Relaxed surfaces of Ca2RuO4 (Pbca)

Miller indices refer to the conventional cell with roughly a = 5.4 Å, b = 5.6 Å, c = 11.8 Å. A slab's termination, or an adsorbate's site, needn't be the most stable one. Unless it was free, the lattice is the bulk crystal's, which may come from another functional.

A (001) slab with C added as an adsorbate (1 C, 8 Ca, 16 O and 4 Ru atoms, net moment 2 μB), relaxed in RPBE with the first 18 atoms held:
29
Lattice="5.502 0 0 0 5.8085 0 0 0 24.7801" pbc="T T F"
O 0.439 0.187 6.284
O 2.313 3.091 6.284
Ca 0.097 2.483 6.54
Ca 2.655 5.387 6.541
O 3.784 1.12 7.805
O 4.47 4.024 7.806
Ru 2.76 2.901 8.179
Ru 5.494 5.805 8.178
O 1.034 1.783 8.554
O 1.717 4.687 8.554
Ca 2.783 0.399 9.932
Ca 5.47 3.304 9.932
O 3.19 2.744 10.126
O 5.063 5.649 10.126
O 0.439 2.744 12.154
O 2.312 5.649 12.154
Ca 0.031 0.399 12.348
Ca 2.719 3.304 12.348
O 3.774 1.8 13.697
O 4.492 4.682 13.741
Ru 2.783 0.003 14.067
Ru 5.479 2.941 14.167
O 1.106 1.106 14.303
O 1.712 4.128 14.545
Ca 2.662 2.429 15.671
Ca 5.48 5.618 15.699
O 3.241 0.248 15.965
C 0.068 2.412 16.118
O 4.842 3.378 16.469

A (001) slab with H added as an adsorbate (8 Ca, 1 H, 16 O and 4 Ru atoms, net moment 1 μB), relaxed in RPBE with the first 18 atoms held:
29
Lattice="5.502 0 0 0 5.8085 0 0 0 24.7801" pbc="T T F"
O 0.439 0.187 6.284
O 2.313 3.091 6.284
Ca 0.097 2.483 6.54
Ca 2.655 5.387 6.541
O 3.784 1.12 7.805
O 4.47 4.024 7.806
Ru 2.76 2.901 8.179
Ru 5.494 5.805 8.178
O 1.034 1.783 8.554
O 1.717 4.687 8.554
Ca 2.783 0.399 9.932
Ca 5.47 3.304 9.932
O 3.19 2.744 10.126
O 5.063 5.649 10.126
O 0.439 2.744 12.154
O 2.312 5.649 12.154
Ca 0.031 0.399 12.348
Ca 2.719 3.304 12.348
O 4.409 4.656 13.723
O 3.807 1.734 13.769
Ru 5.491 2.904 14.126
Ru 2.726 5.796 14.134
O 1.094 1.181 14.583
O 1.664 4.12 14.616
Ca 2.816 2.481 15.736
Ca 5.362 5.39 15.698
O 5.001 3.128 16.039
O 3.217 0.257 16.42
H 2.727 5.419 16.95

A (001) slab with H added as an adsorbate (8 Ca, 1 H, 16 O and 4 Ru atoms, net moment 1 μB), relaxed in RPBE with the first 18 atoms held:
29
Lattice="5.502 0 0 0 5.8085 0 0 0 24.7801" pbc="T T F"
O 0.439 0.187 6.284
O 2.313 3.091 6.284
Ca 0.097 2.483 6.54
Ca 2.655 5.387 6.541
O 3.784 1.12 7.805
O 4.47 4.024 7.806
Ru 2.76 2.901 8.179
Ru 5.494 5.805 8.178
O 1.034 1.783 8.554
O 1.717 4.687 8.554
Ca 2.783 0.399 9.932
Ca 5.47 3.304 9.932
O 3.19 2.744 10.126
O 5.063 5.649 10.126
O 0.439 2.744 12.154
O 2.312 5.649 12.154
Ca 0.031 0.399 12.348
Ca 2.719 3.304 12.348
O 3.749 1.791 13.734
O 4.457 4.663 13.779
Ru 2.767 5.799 14.088
Ru 5.433 2.815 14.158
O 0.993 1.053 14.52
O 1.742 4.038 14.752
H 2.071 4.484 15.616
Ca 5.232 5.327 15.824
Ca 2.814 2.18 15.855
O 4.988 2.976 16.06
O 3.027 5.765 16.172

A (001) slab (8 Ca, 16 O and 4 Ru atoms), relaxed in RPBE with the first 18 atoms held:
28
Lattice="5.502 0 0 0 5.8085 0 0 0 24.7801" pbc="T T F"
O 0.439 0.187 6.284
O 2.313 3.091 6.284
Ca 0.097 2.483 6.54
Ca 2.655 5.387 6.541
O 3.784 1.12 7.805
O 4.47 4.024 7.806
Ru 2.76 2.901 8.179
Ru 5.494 5.805 8.178
O 1.034 1.783 8.554
O 1.717 4.687 8.554
Ca 2.783 0.399 9.932
Ca 5.47 3.304 9.932
O 3.19 2.744 10.126
O 5.063 5.649 10.126
O 0.439 2.744 12.154
O 2.312 5.649 12.154
Ca 0.031 0.399 12.348
Ca 2.719 3.304 12.348
O 3.787 1.779 13.727
O 4.465 4.683 13.727
Ru 0.007 2.9 14.103
Ru 2.744 5.804 14.102
O 1.036 1.122 14.477
O 1.714 4.026 14.478
Ca 2.846 2.48 15.74
Ca 5.406 5.385 15.739
O 3.19 0.183 15.998
O 5.062 3.089 15.998
